Relaxed structures from a DFT study of CF3 adsorbed on bare CoSi2(111), ending in a Si-Co-Si trilayer

They can include metastable forms and reference structures, such as a clean host or a free molecule. Learned potentials proposed many of the starting structures, and made any amorphous part.

A slab (CCo27F3Si54), relaxed in r2SCAN+rVV10 with the first 27 atoms held:
85
Lattice="11.2586 0 0 -5.6293 9.7502 0 0 0 25" pbc="T T F"
Si 0 0 5
Si 3.753 0 5
Si 7.506 0 5
Si -1.876 3.25 5
Si 1.876 3.25 5
Si 5.629 3.25 5
Si -3.753 6.5 5
Si 0 6.5 5
Si 3.753 6.5 5
Co 0 2.167 5.766
Co 3.753 2.167 5.766
Co 7.506 2.167 5.766
Co -1.876 5.417 5.766
Co 1.876 5.417 5.766
Co 5.629 5.417 5.766
Co -3.753 8.667 5.766
Co 0 8.667 5.766
Co 3.753 8.667 5.766
Si 1.876 1.083 6.532
Si 5.629 1.083 6.532
Si 9.382 1.083 6.532
Si 0 4.333 6.532
Si 3.753 4.333 6.532
Si 7.506 4.333 6.532
Si -1.876 7.583 6.532
Si 1.876 7.583 6.532
Si 5.629 7.583 6.532
Si 0.002 2.15 8.044
Si 3.76 2.151 8.044
Si 7.511 2.163 8.039
Si -1.885 5.418 8.044
Si 1.88 5.414 8.043
Si 5.646 5.418 8.044
Si -3.75 8.665 8.027
Si -0.006 8.673 8.043
Si 3.768 8.673 8.044
Co 1.881 1.062 8.832
Co -1.889 7.59 8.831
Co 5.65 7.589 8.832
Co 5.637 1.082 8.851
Co 9.385 1.081 8.851
Co -0.002 4.327 8.851
Co 3.763 4.327 8.853
Co 7.511 4.327 8.851
Co 1.881 7.588 8.851
Si -0.01 6.506 9.549
Si 7.511 0.006 9.641
Si 1.88 3.231 9.555
Si 5.642 3.242 9.64
Si 9.38 3.242 9.641
Si -3.748 6.494 9.636
Si 3.771 6.506 9.554
Si -5.625 9.747 9.638
Si -1.869 9.748 9.637
Si 1.886 1.047 11.119
Si 5.64 1.077 11.143
Si 9.393 1.077 11.142
Si 7.516 4.326 11.143
Si -1.892 7.592 11.117
Si 5.665 7.592 11.119
Si 0.001 4.319 11.167
Si 3.774 4.32 11.17
Si 1.889 7.589 11.167
Co 1.885 3.217 11.813
Co -0.013 6.507 11.806
Co 3.785 6.508 11.812
Co -1.868 3.243 11.945
Co 5.64 3.243 11.945
Co -3.744 6.502 11.941
Co -5.614 9.741 11.944
Co -1.874 9.74 11.941
Co 1.886 9.746 11.946
Si 3.752 2.157 12.55
Si -1.87 5.422 12.547
Si 1.884 5.412 12.521
Si 5.637 5.421 12.55
Si -0.002 8.658 12.547
Si 0.014 2.156 12.551
Si 7.513 2.162 12.594
Si -3.746 8.662 12.617
Si 3.768 8.659 12.551
C 1.878 5.415 14.486
F 0.787 4.798 14.992
F 2.955 4.781 14.998
F 1.886 6.668 14.992

A slab (CCo27F3Si54), relaxed in r2SCAN+rVV10 with the first 27 atoms held:
85
Lattice="11.2586 0 0 -5.6293 9.7502 0 0 0 25" pbc="T T F"
Si 0 0 5
Si 3.753 0 5
Si 7.506 0 5
Si -1.876 3.25 5
Si 1.876 3.25 5
Si 5.629 3.25 5
Si -3.753 6.5 5
Si 0 6.5 5
Si 3.753 6.5 5
Co 0 2.167 5.766
Co 3.753 2.167 5.766
Co 7.506 2.167 5.766
Co -1.876 5.417 5.766
Co 1.876 5.417 5.766
Co 5.629 5.417 5.766
Co -3.753 8.667 5.766
Co 0 8.667 5.766
Co 3.753 8.667 5.766
Si 1.876 1.083 6.532
Si 5.629 1.083 6.532
Si 9.382 1.083 6.532
Si 0 4.333 6.532
Si 3.753 4.333 6.532
Si 7.506 4.333 6.532
Si -1.876 7.583 6.532
Si 1.876 7.583 6.532
Si 5.629 7.583 6.532
Si -0.014 2.173 8.041
Si 3.754 2.153 8.039
Si 7.507 2.171 8.035
Si -1.884 5.415 8.04
Si 1.866 5.423 8.047
Si 5.646 5.414 8.037
Si -3.735 8.643 8.041
Si -0.004 8.668 8.039
Si 3.747 8.667 8.047
Co 1.867 1.066 8.821
Co 5.63 1.084 8.837
Co 9.381 1.088 8.836
Co 3.76 4.332 8.835
Co 7.507 4.33 8.844
Co 5.644 7.576 8.831
Co -0.007 4.342 8.868
Co -1.856 7.567 8.86
Co 1.861 7.582 8.879
Si 1.883 3.242 9.5
Si 3.764 6.498 9.539
Si 7.505 0.009 9.603
Si 9.375 3.249 9.639
Si 5.636 3.252 9.621
Si -3.745 6.494 9.639
Si -1.876 9.742 9.588
Si 5.62 9.74 9.606
Si 0.001 6.491 9.682
Si 1.859 1.029 11.104
Si 5.624 1.12 11.113
Si 9.374 1.084 11.12
Si 3.748 4.322 11.144
Si 7.5 4.322 11.127
Si 5.649 7.574 11.118
Si -0.021 4.368 11.189
Si -1.848 7.564 11.158
Si 1.825 7.586 11.194
Co 1.849 3.205 11.741
Co 3.739 6.504 11.799
Co 7.488 0.016 11.887
Co 9.378 3.242 11.941
Co 5.614 3.257 11.932
Co -3.743 6.502 11.941
Co -1.888 9.741 11.868
Co 5.62 9.731 11.907
Co -0.001 6.473 12.126
Si -0.015 2.134 12.514
Si 3.728 2.15 12.483
Si 5.629 5.432 12.539
Si 3.744 8.666 12.499
Si 7.497 2.175 12.577
Si 1.91 5.342 12.605
Si -1.937 5.37 12.589
Si -3.769 8.666 12.564
Si -0.023 8.772 12.59
C 0.043 7.34 13.903
F 2.145 5.027 14.163
F -1.002 7.195 14.741
F 1.133 7.338 14.687

A slab (CCo27F3Si54), relaxed in r2SCAN+rVV10 with the first 27 atoms held:
85
Lattice="11.2586 0 0 -5.6293 9.7502 0 0 0 25" pbc="T T F"
Si 0 0 5
Si 3.753 0 5
Si 7.506 0 5
Si -1.876 3.25 5
Si 1.876 3.25 5
Si 5.629 3.25 5
Si -3.753 6.5 5
Si 0 6.5 5
Si 3.753 6.5 5
Co 0 2.167 5.766
Co 3.753 2.167 5.766
Co 7.506 2.167 5.766
Co -1.876 5.417 5.766
Co 1.876 5.417 5.766
Co 5.629 5.417 5.766
Co -3.753 8.667 5.766
Co 0 8.667 5.766
Co 3.753 8.667 5.766
Si 1.876 1.083 6.532
Si 5.629 1.083 6.532
Si 9.382 1.083 6.532
Si 0 4.333 6.532
Si 3.753 4.333 6.532
Si 7.506 4.333 6.532
Si -1.876 7.583 6.532
Si 1.876 7.583 6.532
Si 5.629 7.583 6.532
Si -0.009 2.202 8.025
Si 3.718 2.19 8.018
Si 7.541 2.196 8.018
Si 5.635 5.38 8.031
Si -3.768 8.616 8.04
Si -0.001 8.634 8.044
Si 3.767 8.622 8.048
Si -1.876 5.423 8.058
Si 1.871 5.422 8.06
Co 1.828 1.067 8.79
Co 5.634 1.107 8.772
Co 9.418 1.078 8.802
Co 3.745 4.321 8.842
Co 7.518 4.322 8.849
Co -0.001 4.342 8.867
Co 5.636 7.528 8.85
Co -1.869 7.601 8.986
Co 1.864 7.593 8.995
Si 3.747 0.077 9.378
Si 7.514 0.075 9.401
Si 1.867 3.217 9.597
Si 5.639 3.231 9.608
Si 9.391 3.219 9.643
Si 3.766 6.449 9.648
Si 5.621 9.699 9.595
Si -0.006 6.442 9.724
Si 7.5 6.446 9.68
Si 1.832 0.966 11.071
Si 5.622 0.962 11.071
Si 9.399 0.98 11.085
Si 3.788 4.185 11.117
Si 7.491 4.212 11.132
Si 5.628 7.43 11.136
Si 0.005 4.229 11.172
Si -1.846 7.315 11.306
Si 1.842 7.31 11.309
Co -1.91 9.538 11.571
Co 1.874 9.541 11.609
Co 1.881 3.092 11.877
Co 5.628 3.072 11.915
Co 9.379 3.101 11.947
Co 3.772 6.331 11.949
Co 5.618 9.621 11.897
Co 7.479 6.354 11.999
Co -0.024 6.311 12.198
Si 3.74 1.944 12.425
Si 7.507 1.959 12.466
Si 3.752 8.547 12.458
Si -3.778 8.555 12.491
Si -0.037 8.601 12.547
Si -0.002 2.021 12.559
Si 5.632 5.231 12.624
Si -1.976 5.212 12.67
Si 1.981 5.165 12.678
C 0.729 5.935 13.97
F -0.114 9.02 14.094
F 0.102 5.085 14.808
F 1.241 6.898 14.75

A slab (CCo27F3Si54), relaxed in rev-vdW-DF2 with the first 27 atoms held:
85
Lattice="11.3464 0 0 -5.6732 9.8263 0 0 0 25.195" pbc="T T F"
Si 0 0 5.039
Si 3.782 0 5.039
Si 7.564 0 5.039
Si -1.891 3.275 5.039
Si 1.891 3.275 5.039
Si 5.673 3.275 5.039
Si -3.782 6.551 5.039
Si 0 6.551 5.039
Si 3.782 6.551 5.039
Co 0 2.184 5.811
Co 3.782 2.184 5.811
Co 7.565 2.184 5.811
Co -1.891 5.459 5.811
Co 1.891 5.459 5.811
Co 5.673 5.459 5.811
Co -3.782 8.735 5.811
Co 0 8.735 5.811
Co 3.782 8.735 5.811
Si 1.891 1.091 6.583
Si 5.673 1.091 6.583
Si 9.455 1.091 6.583
Si 0 4.367 6.583
Si 3.782 4.367 6.583
Si 7.564 4.367 6.583
Si -1.891 7.642 6.583
Si 1.891 7.642 6.583
Si 5.673 7.642 6.583
Si 0.001 2.166 8.106
Si 3.788 2.166 8.106
Si 7.569 2.18 8.101
Si -1.902 5.462 8.105
Si 1.895 5.457 8.108
Si 5.691 5.462 8.106
Si -3.779 8.732 8.086
Si -0.009 8.742 8.105
Si 3.798 8.741 8.106
Co 1.895 1.067 8.903
Co 5.681 1.09 8.924
Co 9.458 1.09 8.925
Co -0.005 4.359 8.921
Co 3.795 4.36 8.923
Co 7.569 4.361 8.924
Co 1.895 7.65 8.921
Co -1.907 7.651 8.902
Co 5.697 7.651 8.903
Si 1.895 3.255 9.634
Si -0.011 6.557 9.63
Si 3.801 6.557 9.634
Si 7.569 0.008 9.732
Si 5.688 3.267 9.731
Si 9.451 3.266 9.732
Si -3.777 6.545 9.727
Si -5.67 9.824 9.728
Si -1.884 9.824 9.727
Si 1.9 1.054 11.211
Si 5.684 1.086 11.237
Si 9.465 1.086 11.237
Si 7.574 4.36 11.238
Si -1.908 7.652 11.209
Si 5.71 7.653 11.212
Si -0.003 4.352 11.258
Si 3.804 4.354 11.259
Si 1.902 7.652 11.257
Co 1.899 3.244 11.907
Co -0.013 6.558 11.902
Co 3.813 6.559 11.908
Co -3.773 6.553 12.048
Co -1.889 9.817 12.048
Co -1.885 3.269 12.054
Co 5.684 3.269 12.053
Co -5.659 9.817 12.051
Co 1.9 9.824 12.054
Si 1.897 5.455 12.636
Si 0.014 2.177 12.69
Si 3.779 2.177 12.688
Si 7.57 2.18 12.74
Si -1.883 5.464 12.686
Si 5.677 5.464 12.688
Si -0.001 8.724 12.686
Si 3.795 8.725 12.69
Si -3.776 8.731 12.753
C 1.892 5.457 14.613
F 0.797 4.828 15.125
F 2.983 4.826 15.129
F 1.892 6.721 15.125

A slab (CCo27F3Si54), relaxed in vdW-DF2 with the first 27 atoms held:
85
Lattice="11.6053 0 0 -5.8027 10.0505 0 0 0 25.77" pbc="T T F"
Si 0 0 5.154
Si 3.869 0 5.154
Si 7.737 0 5.154
Si -1.934 3.35 5.154
Si 1.934 3.35 5.154
Si 5.802 3.35 5.154
Si -3.869 6.7 5.154
Si 0 6.7 5.154
Si 3.869 6.7 5.154
Co 0 2.234 5.944
Co 3.869 2.234 5.944
Co 7.737 2.234 5.944
Co -1.934 5.584 5.944
Co 1.934 5.584 5.944
Co 5.802 5.584 5.944
Co -3.869 8.934 5.944
Co 0 8.934 5.944
Co 3.869 8.934 5.944
Si 1.934 1.116 6.733
Si 5.802 1.116 6.733
Si 9.671 1.116 6.733
Si 0 4.466 6.733
Si 3.869 4.466 6.733
Si 7.737 4.466 6.733
Si -1.934 7.817 6.733
Si 1.934 7.817 6.733
Si 5.802 7.817 6.733
Si 0.008 2.208 8.288
Si 3.873 2.208 8.289
Si 7.744 2.229 8.283
Si -1.948 5.593 8.287
Si 1.939 5.58 8.295
Si 5.826 5.592 8.289
Si -3.865 8.931 8.255
Si -0.016 8.94 8.287
Si 3.894 8.94 8.288
Co 1.941 1.08 9.109
Co 5.81 1.113 9.134
Co 9.679 1.112 9.135
Co -0.009 4.456 9.129
Co 3.887 4.456 9.133
Co 7.744 4.462 9.134
Co -1.959 7.831 9.106
Co 1.939 7.83 9.129
Co 5.838 7.829 9.109
Si 1.938 3.324 9.832
Si -0.016 6.709 9.824
Si 3.892 6.71 9.832
Si 7.744 0.013 9.97
Si 5.824 3.338 9.97
Si 9.664 3.337 9.97
Si -3.861 6.694 9.972
Si -5.796 10.046 9.973
Si -1.925 10.047 9.972
Si 1.949 1.069 11.476
Si 5.818 1.108 11.506
Si 9.686 1.108 11.505
Si -0.006 4.441 11.542
Si 3.907 4.445 11.546
Si 7.752 4.458 11.506
Si -1.951 7.827 11.472
Si 1.953 7.835 11.542
Si 5.852 7.828 11.476
Co 1.949 3.311 12.147
Co -0.01 6.706 12.138
Co 3.91 6.708 12.147
Co 7.751 0 12.341
Co -1.927 3.338 12.341
Co 5.823 3.338 12.34
Co -3.853 6.702 12.342
Co -5.782 10.038 12.345
Co -1.928 10.036 12.342
Si 1.946 5.577 12.89
Si 0.015 2.227 13.008
Si 3.872 2.227 13.006
Si -1.921 5.583 13.002
Si 5.811 5.584 13.006
Si 0.007 8.923 13.002
Si 3.882 8.924 13.008
Si 7.747 2.228 13.072
Si -3.859 8.928 13.08
C 1.941 5.58 14.881
F 0.837 4.932 15.412
F 3.053 4.95 15.417
F 1.93 6.86 15.411

A slab (CCo27F3Si54), relaxed in rev-vdW-DF2 with the first 27 atoms held:
85
Lattice="11.3464 0 0 -5.6732 9.8263 0 0 0 25.195" pbc="T T F"
Si 0 0 5.039
Si 3.782 0 5.039
Si 7.564 0 5.039
Si -1.891 3.275 5.039
Si 1.891 3.275 5.039
Si 5.673 3.275 5.039
Si -3.782 6.551 5.039
Si 0 6.551 5.039
Si 3.782 6.551 5.039
Co 0 2.184 5.811
Co 3.782 2.184 5.811
Co 7.565 2.184 5.811
Co -1.891 5.459 5.811
Co 1.891 5.459 5.811
Co 5.673 5.459 5.811
Co -3.782 8.735 5.811
Co 0 8.735 5.811
Co 3.782 8.735 5.811
Si 1.891 1.091 6.583
Si 5.673 1.091 6.583
Si 9.455 1.091 6.583
Si 0 4.367 6.583
Si 3.782 4.367 6.583
Si 7.564 4.367 6.583
Si -1.891 7.642 6.583
Si 1.891 7.642 6.583
Si 5.673 7.642 6.583
Si 0.013 2.206 8.104
Si 3.787 2.184 8.088
Si 7.56 2.197 8.097
Si 1.888 5.441 8.104
Si 5.679 5.433 8.102
Si -1.885 5.451 8.1
Si -3.751 8.721 8.115
Si -0.006 8.732 8.099
Si 3.776 8.718 8.116
Co 1.907 1.1 8.891
Co 5.668 1.097 8.895
Co 9.464 1.102 8.898
Co 3.784 4.345 8.903
Co 0.001 4.372 8.931
Co 7.572 4.366 8.917
Co 5.688 7.623 8.917
Co -1.864 7.625 8.954
Co 1.873 7.628 8.957
Si 0.012 -0.001 9.573
Si 7.566 0.011 9.599
Si 3.789 6.529 9.638
Si -1.885 3.28 9.725
Si 1.891 3.273 9.718
Si 5.682 3.28 9.71
Si -3.763 6.536 9.732
Si -1.886 9.824 9.671
Si -0.001 6.526 9.776
Si 1.924 1.092 11.194
Si 5.658 1.139 11.184
Si 9.454 1.079 11.227
Si 3.794 4.312 11.204
Si 7.569 4.34 11.221
Si 0 4.364 11.247
Si -1.839 7.601 11.279
Si 1.845 7.587 11.304
Si 5.69 7.587 11.255
Co -5.653 9.806 11.839
Co 3.778 6.511 11.915
Co 1.871 9.808 11.861
Co 1.888 3.243 12.041
Co 9.466 3.238 12.048
Co 5.676 3.263 12.04
Co -1.878 9.817 11.968
Co -3.759 6.526 12.056
Co -0.004 6.477 12.269
Si -3.785 8.732 12.615
Si 3.791 8.723 12.642
Si 0.007 2.129 12.656
Si 3.783 2.167 12.716
Si 7.561 2.151 12.669
Si -1.943 5.372 12.748
Si 1.956 5.386 12.693
Si 5.668 5.443 12.706
Si 0.01 8.83 12.699
C 0.028 7.418 14.021
F 3.821 8.787 14.264
F 1.126 7.316 14.82
F -1.042 7.329 14.859

A slab (CCo27F3Si54), relaxed in vdW-DF2 with the first 27 atoms held:
85
Lattice="11.6053 0 0 -5.8027 10.0505 0 0 0 25.77" pbc="T T F"
Si 0 0 5.154
Si 3.869 0 5.154
Si 7.737 0 5.154
Si -1.934 3.35 5.154
Si 1.934 3.35 5.154
Si 5.802 3.35 5.154
Si -3.869 6.7 5.154
Si 0 6.7 5.154
Si 3.869 6.7 5.154
Co 0 2.234 5.944
Co 3.869 2.234 5.944
Co 7.737 2.234 5.944
Co -1.934 5.584 5.944
Co 1.934 5.584 5.944
Co 5.802 5.584 5.944
Co -3.869 8.934 5.944
Co 0 8.934 5.944
Co 3.869 8.934 5.944
Si 1.934 1.116 6.733
Si 5.802 1.116 6.733
Si 9.671 1.116 6.733
Si 0 4.466 6.733
Si 3.869 4.466 6.733
Si 7.737 4.466 6.733
Si -1.934 7.817 6.733
Si 1.934 7.817 6.733
Si 5.802 7.817 6.733
Si 3.872 2.234 8.261
Si 7.735 2.248 8.277
Si 0.019 2.255 8.284
Si -1.926 5.57 8.281
Si 1.934 5.561 8.288
Si 5.806 5.551 8.286
Si -3.829 8.919 8.302
Si -0.005 8.939 8.281
Si 3.863 8.913 8.302
Co 1.955 1.127 9.089
Co 5.795 1.13 9.095
Co 9.684 1.13 9.098
Co 3.869 4.436 9.11
Co 0.003 4.467 9.138
Co 7.745 4.463 9.128
Co 5.823 7.796 9.127
Co -1.897 7.795 9.174
Co 1.911 7.802 9.183
Si 0.015 0.005 9.768
Si 7.741 0.023 9.787
Si 3.881 6.672 9.849
Si 3.874 0.004 9.882
Si 5.811 3.357 9.945
Si 1.934 3.341 9.956
Si -1.927 3.352 9.961
Si -3.846 6.68 9.966
Si -0.002 6.66 10.031
Si 5.787 1.18 11.438
Si 1.973 1.104 11.454
Si 9.666 1.093 11.497
Si 3.877 4.394 11.471
Si 7.747 4.427 11.489
Si 0 4.45 11.511
Si 5.831 7.734 11.541
Si 1.867 7.724 11.604
Si -1.868 7.754 11.561
Co -5.779 10.013 12.078
Co 1.899 10.009 12.091
Co 3.862 6.643 12.173
Co -1.911 10.027 12.222
Co 1.926 3.298 12.327
Co 5.808 3.335 12.325
Co 9.684 3.291 12.334
Co -3.834 6.662 12.339
Co -0.007 6.589 12.591
Si -3.871 8.922 12.917
Si 3.874 8.91 12.892
Si 0.004 2.153 12.97
Si 3.869 2.204 13.024
Si 7.732 2.181 12.976
Si 2.013 5.487 13.024
Si 5.8 5.566 13.03
Si 0.009 9.027 12.998
Si -2.001 5.465 13.084
C 0.02 7.653 14.343
F 3.903 8.995 14.531
F 1.134 7.546 15.165
F -1.073 7.567 15.197
